Relaxed crystal structures

LiErSe2 (R-3m), relaxed in r2SCAN:
{"group": "R-3m", "cell": {"a": 4.017, "c": 19.424}, "sites": [["Li", "3a", 0, 0, 0], ["Er", "3b", 0, 0, 0.5], ["Se", "6c", 0, 0, 0.2498]]}

NaBiSe2 (R-3m), relaxed in r2SCAN:
{"group": "R-3m", "cell": {"a": 4.201, "c": 21.126}, "sites": [["Na", "3a", 0, 0, 0], ["Bi", "3b", 0, 0, 0.5], ["Se", "6c", 0, 0, 0.2468]]}

SrSnSe2 (R-3m), relaxed in r2SCAN:
{"group": "R-3m", "cell": {"a": 4.365, "c": 21.472}, "sites": [["Sr", "3a", 0, 0, 0], ["Sn", "3b", 0, 0, 0.5], ["Se", "6c", 0, 0, 0.2482]]}

SrSnSe2 (P4/mmm), relaxed in r2SCAN:
{"group": "P4/mmm", "cell": {"a": 4.353, "c": 6.155}, "sites": [["Sr", "1a", 0, 0, 0], ["Sn", "1d", 0.5, 0.5, 0.5], ["Se", "1c", 0.5, 0.5, 0], ["Se", "1b", 0, 0, 0.5]]}

LiBiS2 (P3m1), relaxed in r2SCAN:
{"group": "P3m1", "cell": {"a": 4.017, "c": 6.735}, "sites": [["Bi", "1a", 0, 0, 0], ["S", "1b", "1/3", "2/3", 0.2635], ["S", "1c", "2/3", "1/3", 0.7788], ["Li", "1c", "2/3", "1/3", 0.4185]]}
